Relaxed structures: Fm-3m TaC(100) on I4/mmm TiAl3(001)

8 cells of TaC(100) on 5 of TiAl3(001), with [010] along [120]; the film is strained by −4.2% and −4.2% in the plane and +1.1% along its normal. The learned potential PET-MAD placed the film on the substrate, for up to three pairs of terminations. DFT then relaxed up to 6 Å on each side of the interface, with the rest of the substrate held and the rest of the film rigid, and the same atoms of each slab alone.

The strained slab of Fm-3m TaC(100) alone (48 C and 48 Ta atoms), relaxed in r2SCAN+rVV10:
96
Lattice="3.8156 7.6313 0 -7.6313 3.8156 0 0 0 25.6" pbc="T T F"
C -1.909 1.904 7.01
C 0.952 2.858 7.01
C -5.725 3.812 7.011
C -2.863 4.766 7.01
C -0.002 5.72 7.01
C 2.86 6.674 7.01
C -3.817 7.628 7.01
C -0.955 8.581 7.01
Ta -0.001 0.95 7.246
Ta -3.817 2.858 7.246
Ta -0.955 3.812 7.246
Ta 1.906 4.766 7.246
Ta -4.771 5.72 7.246
Ta -1.909 6.674 7.246
Ta 0.952 7.627 7.246
Ta -2.863 9.535 7.246
C -0.002 0.95 9.33
C -3.818 2.858 9.33
C -0.956 3.812 9.33
C 1.906 4.766 9.33
C -4.772 5.72 9.33
C -1.91 6.673 9.33
C 0.952 7.627 9.33
C -2.864 9.535 9.33
Ta -1.91 1.904 9.453
Ta 0.952 2.858 9.453
Ta -5.726 3.812 9.452
Ta -2.864 4.766 9.453
Ta -0.002 5.72 9.453
Ta 2.86 6.673 9.453
Ta -3.818 7.627 9.452
Ta -0.956 8.581 9.453
Ta -0.002 0.95 11.594
Ta -3.818 2.858 11.594
Ta -0.956 3.812 11.594
Ta 1.906 4.766 11.594
Ta -4.771 5.72 11.594
Ta -1.91 6.674 11.594
Ta 0.952 7.628 11.594
Ta -2.864 9.535 11.594
C -1.909 1.904 11.701
C 0.952 2.858 11.701
C -5.725 3.812 11.701
C -2.863 4.766 11.701
C -0.002 5.72 11.701
C 2.86 6.674 11.701
C -3.817 7.628 11.701
C -0.956 8.582 11.701
C -0.002 0.95 13.936
Ta -1.909 1.904 13.936
C -3.817 2.858 13.936
Ta 0.952 2.858 13.936
Ta -5.725 3.812 13.936
C -0.955 3.812 13.936
Ta -2.863 4.766 13.936
C 1.906 4.766 13.936
C -4.771 5.72 13.936
Ta -0.002 5.72 13.936
C -1.909 6.673 13.936
Ta 2.86 6.673 13.936
Ta -3.817 7.627 13.936
C 0.952 7.627 13.936
Ta -0.955 8.581 13.936
C -2.863 9.535 13.936
Ta -0.005 0.951 16.134
Ta -3.821 2.859 16.134
Ta -0.959 3.813 16.134
Ta 1.903 4.766 16.134
Ta -4.775 5.72 16.134
Ta -1.913 6.674 16.134
Ta 0.949 7.628 16.134
Ta -2.867 9.536 16.134
C -1.914 1.905 16.221
C 0.948 2.859 16.221
C -5.73 3.813 16.221
C -2.868 4.767 16.221
C -0.006 5.721 16.221
C 2.856 6.675 16.221
C -3.822 7.628 16.221
C -0.96 8.582 16.221
Ta -1.908 1.908 18.309
Ta 0.953 2.862 18.309
Ta -5.724 3.815 18.309
Ta -2.862 4.769 18.309
Ta 0 5.723 18.309
Ta 2.861 6.677 18.309
Ta -3.816 7.631 18.309
Ta -0.954 8.585 18.309
C -0.001 0.953 18.58
C -3.817 2.861 18.58
C -0.955 3.814 18.58
C 1.907 4.768 18.58
C -4.771 5.722 18.58
C -1.909 6.676 18.58
C 0.953 7.63 18.58
C -2.863 9.538 18.58

The interface (45 Al, 48 C, 48 Ta and 15 Ti atoms), relaxed in r2SCAN+rVV10:
156
Lattice="3.8156 7.6313 0 -7.6313 3.8156 0 0 0 38.4" pbc="T T F"
Al -3.818 3.811 7.023
Al -0.002 3.811 7.023
Al -3.818 7.626 7.023
Al -0.002 7.627 7.023
Al 3.814 7.626 7.023
Ti -1.91 1.902 7.127
Ti -5.726 5.718 7.127
Ti -1.91 5.718 7.127
Ti 1.906 5.718 7.127
Ti -1.91 9.534 7.127
Al -3.817 1.909 9.173
Al -0.001 1.909 9.173
Al -5.727 3.814 9.172
Al -1.912 3.814 9.172
Al 1.904 3.814 9.172
Al -3.817 5.724 9.173
Al -0.001 5.724 9.173
Al -1.912 7.63 9.172
Al 1.904 7.63 9.172
Al -3.817 9.54 9.173
Al -1.909 1.908 11.311
Al -5.725 5.723 11.311
Al -1.909 5.723 11.311
Al 1.906 5.723 11.311
Al -1.909 9.539 11.311
Ti 0 0 11.374
Ti -3.816 3.816 11.374
Ti 0 3.816 11.374
Ti -3.816 7.631 11.374
Ti 0 7.631 11.374
Al 0.01 1.903 13.476
Al -5.709 3.811 13.481
Al -1.914 3.806 13.477
Al 1.912 3.827 13.477
Al -3.816 5.724 13.476
Al -0.011 5.729 13.478
Al -1.923 7.636 13.482
Al 1.908 7.631 13.476
Al -0.005 9.523 13.48
Al -3.811 9.554 13.482
Ti -1.883 1.903 15.592
Al -7.61 3.814 15.563
Al -3.818 3.794 15.561
Al -0.001 3.817 15.557
Ti -5.72 5.747 15.593
Ti -1.914 5.7 15.6
Ti 1.886 5.728 15.6
Al -0.021 7.632 15.562
Al -3.816 7.651 15.564
Ti -1.911 9.538 15.795
Al -3.818 5.724 17.463
Al 1.904 7.639 17.464
Al -3.733 1.878 17.713
Al -0.019 1.907 17.655
Al -1.909 3.835 17.67
Al -5.683 3.902 17.73
Al 0.027 5.721 17.668
Al -1.936 7.543 17.73
Al -5.727 7.604 17.654
Al -3.908 9.578 17.747
Ta -0.021 3.778 20.024
C -0.985 1.87 20.094
C -4.812 3.783 20.061
C -1.929 4.74 20.082
C 0.942 5.686 20.084
C -5.744 6.628 20.094
C -2.864 7.584 20.068
C -0.014 8.565 20.079
C -3.845 10.433 20.051
Ta -2.894 2.845 20.244
Ta -6.723 4.72 20.241
Ta -0.952 6.651 20.247
Ta -4.779 8.521 20.244
Ta -1.927 9.498 20.227
Ta -3.837 5.682 20.251
Ta 1.885 7.594 20.252
Ta -0.97 1.882 22.431
C -2.884 2.827 22.445
Ta -4.794 3.79 22.438
C -0.021 3.777 22.413
C -6.704 4.73 22.445
Ta -1.916 4.725 22.432
C -3.837 5.684 22.433
Ta 0.928 5.671 22.433
Ta -5.758 6.642 22.428
C -0.97 6.639 22.446
Ta -2.881 7.578 22.437
C 1.887 7.592 22.433
C -4.79 8.541 22.445
Ta -0.007 8.549 22.438
C -1.93 9.5 22.412
Ta -3.851 10.452 22.436
C -0.977 1.871 24.722
Ta -2.876 2.826 24.688
C -4.791 3.774 24.729
Ta -6.702 4.739 24.689
C -1.928 4.732 24.722
Ta -3.837 5.685 24.663
C 0.934 5.683 24.722
C -5.746 6.637 24.721
Ta -0.972 6.631 24.687
C -2.883 7.595 24.73
Ta 1.887 7.593 24.663
Ta -4.799 8.543 24.688
C -0.024 8.546 24.731
Ta -1.93 9.501 24.693
C -3.834 10.454 24.728
Ta -0.021 3.777 24.763
Ta -0.975 1.869 27.003
C -2.883 2.823 27.003
Ta -4.791 3.777 27.003
C -0.021 3.777 27.003
C -6.699 4.731 27.003
Ta -1.929 4.731 27.003
C -3.837 5.685 27.003
Ta 0.933 5.685 27.003
Ta -5.745 6.639 27.003
C -0.975 6.639 27.003
Ta -2.883 7.593 27.003
C 1.886 7.593 27.003
C -4.791 8.546 27.003
Ta -0.021 8.546 27.003
C -1.929 9.5 27.003
Ta -3.837 10.454 27.003
Ta -2.887 2.824 29.201
Ta -0.025 3.778 29.201
Ta -6.702 4.732 29.201
Ta -3.841 5.686 29.201
Ta -0.979 6.64 29.201
Ta 1.883 7.593 29.201
Ta -4.795 8.547 29.201
Ta -1.933 9.501 29.201
C -0.98 1.87 29.288
C -4.795 3.778 29.288
C -1.934 4.732 29.288
C 0.928 5.686 29.288
C -5.749 6.64 29.288
C -2.888 7.594 29.288
C -0.026 8.548 29.288
C -3.842 10.456 29.288
Ta -0.974 1.873 31.376
Ta -4.79 3.781 31.376
Ta -1.928 4.735 31.376
Ta 0.934 5.688 31.376
Ta -5.744 6.642 31.376
Ta -2.882 7.596 31.376
Ta -0.02 8.55 31.376
Ta -3.836 10.458 31.376
C -2.883 2.826 31.647
C -0.021 3.78 31.647
C -6.698 4.734 31.647
C -3.836 5.688 31.647
C -0.975 6.641 31.647
C 1.887 7.595 31.647
C -4.79 8.549 31.647
C -1.929 9.503 31.647
